Relaxed point defects in MgCdZn2Se4 (I-42m)

Each is one defect in a periodic cell, named by the atoms that it adds and removes. Nearby atoms may have rearranged, and its site needn't be the most stable one. Unless it was free, the lattice is the bulk crystal's, which may come from another functional.

One interstitial P atom (Cd6Mg6PSe24Zn12, charge -1), relaxed in r2SCAN+rVV10:
49
Lattice="2.8975 -8.6925 -5.8869 2.8975 8.6925 -5.8869 8.6925 -2.8975 5.8869" pbc="T T T"
Zn 5.82 -2.776 -8.934
Zn 5.84 2.935 -8.715
Zn 9.006 -0.351 -8.522
Se 4.213 -4.109 -7.695
Se 4.327 1.492 -7.4
Se 7.283 -1.582 -7.335
Cd 5.67 -5.478 -5.96
Mg 2.973 -8.594 -5.933
Mg 8.667 2.842 -5.904
Mg 2.898 2.917 -5.864
Mg 8.731 -2.966 -5.784
Cd 11.719 -0.093 -5.811
Cd 5.789 -0.022 -5.831
P 3.738 -6.547 -4.774
Se 5.283 -8.268 -4.68
Se 13.094 -4.176 -4.358
Se 4.281 -1.501 -4.29
Se 7.268 1.491 -4.282
Se 4.318 4.37 -4.337
Se 7.272 -4.309 -4.218
Se 10.094 -1.468 -4.246
Zn 2.861 0.03 -2.954
Zn 5.774 2.932 -2.953
Zn 11.569 2.857 -2.973
Zn 8.684 -5.829 -2.895
Zn 5.772 -2.882 -2.884
Zn 11.601 -2.872 -2.899
Zn 8.649 0.003 -2.883
Zn 8.833 5.545 -2.897
Se 10.146 -10.235 -1.663
Se 1.357 -1.432 -1.677
Se 10.14 -4.344 -1.556
Se 4.275 1.56 -1.633
Se 7.281 -7.275 -1.468
Se 4.377 -4.334 -1.479
Se 7.081 -1.306 -1.517
Se 10.162 1.413 -1.547
Se 7.215 4.33 -1.523
Mg 11.561 -5.807 -0.005
Cd 2.868 -2.752 0.018
Cd 8.611 -2.834 -0.024
Mg 5.504 0.092 0.061
Cd 8.712 2.884 0.089
Se 7.257 -4.492 1.505
Se 10.16 -7.176 1.611
Se 10.137 -1.389 1.555
Se 7.118 1.407 1.553
Se 4.623 -1.689 1.653
Zn 8.627 0.008 2.916

One interstitial P atom (Cd6Mg6PSe24Zn12, charge +1), loosely relaxed in r2SCAN+rVV10:
49
Lattice="2.8975 -8.6925 -5.8869 2.8975 8.6925 -5.8869 8.6925 -2.8975 5.8869" pbc="T T T"
Zn 8.696 0.002 -8.761
Zn 5.743 2.895 -8.733
Zn 5.945 -2.96 -8.592
Se 4.398 -4.367 -7.297
Se 7.321 -1.435 -7.32
Se 4.19 1.595 -7.336
Cd 5.692 0.038 -5.889
Mg 8.681 2.913 -5.852
Mg 14.41 -3.085 -5.76
Mg 8.647 -3.003 -5.829
Mg 2.993 -2.872 -5.826
Cd 11.59 -0.006 -5.805
Cd 5.749 -5.929 -5.689
Se 10.103 -1.608 -4.351
Se 4.256 4.434 -4.379
Se 7.223 1.497 -4.332
Se 4.181 -7.399 -4.185
Se 7.253 -4.351 -4.207
Se 4.329 -1.453 -4.216
Se 10.19 -7.259 -3.937
Se 13.001 -4.414 -3.941
Zn 8.623 -0.106 -3.12
Zn 5.637 2.898 -3.101
Zn 5.791 -2.875 -2.865
Zn 2.923 0.009 -2.845
Zn 8.631 -5.675 -2.719
Zn 11.456 -2.788 -2.731
Se 10.326 1.254 -2.018
Se 6.952 4.62 -1.902
Se 7.206 -7.224 -1.495
Se 4.382 -4.382 -1.541
Se 1.397 -1.419 -1.534
Se 7.231 -1.355 -1.542
Se 4.404 1.488 -1.523
Se 10.137 -10.307 -1.419
Se 10.161 -4.344 -1.397
Cd 8.608 2.963 -1.135
Cd 2.994 -2.819 0.025
Mg 5.931 0.174 0.015
Cd 8.68 -2.794 0.106
Mg 11.331 0.211 0.087
P 9.283 2.272 1.115
Se 10.277 -7.227 1.538
Se 4.452 -1.218 1.536
Se 7.194 -4.342 1.591
Se 10.189 -1.393 1.712
Zn 8.829 -5.739 2.803
Zn 5.812 -2.754 2.846
Zn 8.767 -0.155 3.26

One interstitial P atom (Cd6Mg6PSe24Zn12, charge +3), loosely relaxed in r2SCAN+rVV10:
49
Lattice="2.8975 -8.6925 -5.8869 2.8975 8.6925 -5.8869 8.6925 -2.8975 5.8869" pbc="T T T"
Zn 5.749 2.941 -8.803
Zn 6.26 -2.772 -8.726
Se 4.324 -4.289 -7.585
Se 7.37 -1.267 -7.353
Se 4.255 1.547 -7.441
Mg 2.923 8.522 -5.876
Cd 5.878 -6.054 -5.784
Mg 8.641 -2.835 -5.809
Cd 5.701 0.103 -5.818
Cd 11.546 0.075 -5.844
Se 7.227 -4.343 -4.36
Se 4.364 4.394 -4.377
Se 4.179 -7.329 -4.299
Se 4.333 -1.532 -4.33
Se 10.112 -1.471 -4.297
Se 7.29 1.517 -4.309
Se 12.926 -4.514 -4.175
Zn 5.84 -8.583 -2.98
Zn 8.657 -0.008 -2.986
Zn 5.76 2.887 -3.025
Zn 8.635 -5.646 -2.865
Zn 5.776 -2.931 -2.938
Zn 2.938 -0.105 -2.934
Zn 11.447 -2.783 -2.779
Se 6.987 4.557 -1.709
Se 7.252 -7.159 -1.605
Se 4.396 -4.412 -1.592
Se 1.432 -1.462 -1.586
Se 7.241 -1.455 -1.628
Se 4.414 1.391 -1.634
Se 10.17 1.409 -1.639
Se 10.144 -4.353 -1.521
Se 10.033 -10.353 -1.392
Cd 8.552 3.033 -0.532
Mg 5.897 -0.002 -0.114
Mg 5.807 -5.789 -0.013
Mg 11.55 -5.758 0.009
Cd 8.626 -2.897 0.048
Cd 3.058 -2.819 -0.035
Mg 11.522 0.066 0.041
Se 10.19 -7.196 1.562
Se 7.174 -4.384 1.607
Se 10.209 -1.478 1.616
Se 4.464 -1.258 1.552
Se 7.407 1.449 1.725
P 9.729 1.85 1.919
Zn 8.717 -5.78 2.894
Zn 5.749 -2.873 2.861
Zn 8.612 -0.502 3.1

One interstitial P atom (Cd6Mg6PSe24Zn12, charge -2, atomic moments summing to 0.6 μB), relaxed in r2SCAN+rVV10:
49
Lattice="2.8975 -8.6925 -5.8869 2.8975 8.6925 -5.8869 8.6925 -2.8975 5.8869" pbc="T T T"
Zn 5.811 -2.883 -8.852
Zn 5.665 2.81 -8.834
Se 4.295 -4.362 -7.613
Se 7.281 -1.458 -7.464
Se 4.208 1.472 -7.41
Cd 5.732 -5.927 -6.05
Cd 11.574 -0.043 -5.904
Mg 8.676 -2.872 -5.831
Cd 5.806 0.056 -5.828
Mg 8.657 2.895 -5.764
Cd 5.842 5.73 -5.79
Se 7.136 -4.371 -4.455
Se 4.288 -1.612 -4.454
Se 4.26 -7.311 -4.335
Se 13.059 -4.302 -4.34
Se 4.271 4.252 -4.306
Se 10.051 -1.426 -4.229
Se 7.317 1.446 -4.166
Se 9.846 -6.96 -4.057
Zn 5.548 -3.175 -3.093
Zn 5.807 -8.692 -2.979
Zn 11.556 -2.904 -2.968
Zn 5.804 2.92 -2.905
Zn 8.44 -5.571 -2.788
Zn 3.246 -0.179 -2.78
Zn 8.69 -0.013 -2.513
Se 6.888 -1.745 -1.798
Se 10.472 1.774 -1.805
Se 10.242 -10.101 -1.664
Se 7.104 -7.201 -1.493
Se 4.256 -4.557 -1.544
Se 10.09 -4.269 -1.534
Se 1.578 -1.406 -1.5
Se 4.603 1.344 -1.457
Se 7.226 4.424 -1.537
Mg 11.556 -5.835 -0.193
Cd 8.726 -2.633 0.014
P 8.776 0.026 -0.015
Mg 11.322 0.031 -0.007
Cd 8.681 2.772 0.005
Mg 6.189 -0.036 0.067
Se 10.228 -7.206 1.476
Se 7.236 -4.236 1.495
Se 4.451 -1.364 1.557
Se 10.533 -1.677 1.828
Zn 8.749 0.036 2.517
Zn 8.917 -5.517 2.747
Zn 5.81 -2.859 2.978
Mg 8.671 -2.913 5.804

One interstitial P atom (Cd6Mg6PSe24Zn12, atomic moments summing to 0.5 μB), relaxed in r2SCAN+rVV10:
49
Lattice="2.8975 -8.6925 -5.8869 2.8975 8.6925 -5.8869 8.6925 -2.8975 5.8869" pbc="T T T"
Zn 5.823 -2.792 -8.922
Zn 5.717 2.992 -8.67
Zn 8.972 -0.336 -8.488
Se 4.232 -4.134 -7.641
Se 4.303 1.479 -7.391
Se 7.274 -1.586 -7.331
Cd 5.771 -5.58 -6.11
Mg 8.689 2.865 -5.879
Mg 8.707 -2.985 -5.772
Cd 11.665 -0.051 -5.796
Cd 5.801 -0.005 -5.826
Mg 2.888 2.913 -5.848
P 3.698 -6.482 -4.732
Se 5.163 -8.147 -4.621
Se 7.212 -4.371 -4.261
Se 13.114 -4.174 -4.344
Se 4.284 -1.502 -4.306
Se 10.085 -1.483 -4.254
Se 7.289 1.492 -4.283
Se 4.318 4.342 -4.305
Zn 2.875 0.007 -2.961
Zn 8.672 -5.833 -2.922
Zn 5.76 -2.897 -2.924
Zn 11.59 -2.875 -2.907
Zn 8.668 0.006 -2.892
Zn 5.809 2.92 -2.947
Zn 11.532 2.898 -2.932
Zn 8.784 5.628 -2.897
Se 10.145 -10.18 -1.634
Se 10.133 -4.36 -1.587
Se 1.41 -1.456 -1.64
Se 7.145 -1.388 -1.565
Se 4.364 1.457 -1.635
Se 7.263 -7.253 -1.484
Se 4.389 -4.362 -1.506
Se 10.161 1.412 -1.536
Se 7.212 4.353 -1.524
Mg 11.539 -5.779 -0.007
Cd 8.656 -2.862 -0.01
Cd 2.901 -2.84 0.032
Mg 5.702 0.022 0.009
Cd 8.724 2.912 0.075
Se 7.235 -4.431 1.543
Se 10.116 -7.124 1.616
Se 4.568 -1.594 1.632
Se 10.146 -1.401 1.583
Se 7.158 1.421 1.555
Zn 8.649 0.021 2.915
Mg 8.727 -2.861 5.761

One interstitial P atom (Cd6Mg6PSe24Zn12, charge +2, atomic moments summing to 0.6 μB), loosely relaxed in r2SCAN+rVV10:
49
Lattice="2.8975 -8.6925 -5.8869 2.8975 8.6925 -5.8869 8.6925 -2.8975 5.8869" pbc="T T T"
Zn 8.69 0.02 -8.788
Zn 5.754 2.904 -8.75
Zn 5.938 -2.959 -8.604
Se 7.31 -1.432 -7.363
Se 4.247 1.513 -7.391
Se 4.372 -4.34 -7.316
Mg 8.681 2.904 -5.855
Mg 2.969 -2.87 -5.804
Mg 8.607 -2.947 -5.792
Cd 5.729 0.016 -5.846
Cd 11.584 0.031 -5.823
Cd 5.747 -5.922 -5.716
Se 4.272 4.437 -4.366
Se 10.093 -1.546 -4.342
Se 7.232 1.515 -4.292
Se 4.18 -7.38 -4.209
Se 7.222 -4.338 -4.222
Se 4.318 -1.453 -4.211
Se 10.183 -7.18 -4.055
Se 12.927 -4.398 -4.06
Zn 8.598 -0.103 -3.076
Zn 5.655 2.927 -3.053
Zn 5.768 -2.885 -2.865
Zn 2.919 0.016 -2.854
Zn 8.598 -5.631 -2.722
Zn 11.389 -2.785 -2.729
Se 10.354 1.222 -1.909
Se 6.996 4.591 -1.772
Se 10.125 -10.25 -1.457
Se 7.203 -7.211 -1.524
Se 4.372 -4.392 -1.536
Se 1.408 -1.411 -1.535
Se 7.226 -1.393 -1.538
Se 4.391 1.491 -1.535
Se 10.149 -4.354 -1.395
Cd 8.675 2.918 -1.154
Cd 3 -2.814 0.019
Mg 5.889 0.121 -0.035
Cd 8.657 -2.826 0.128
Mg 11.506 0.059 0.075
Mg 11.542 5.677 0.059
P 9.39 2.186 1.255
Se 10.245 -7.218 1.566
Se 7.171 -4.365 1.63
Se 4.447 -1.232 1.55
Se 10.183 -1.391 1.687
Zn 8.826 -5.72 2.834
Zn 5.792 -2.762 2.865
Zn 8.773 -0.142 3.223
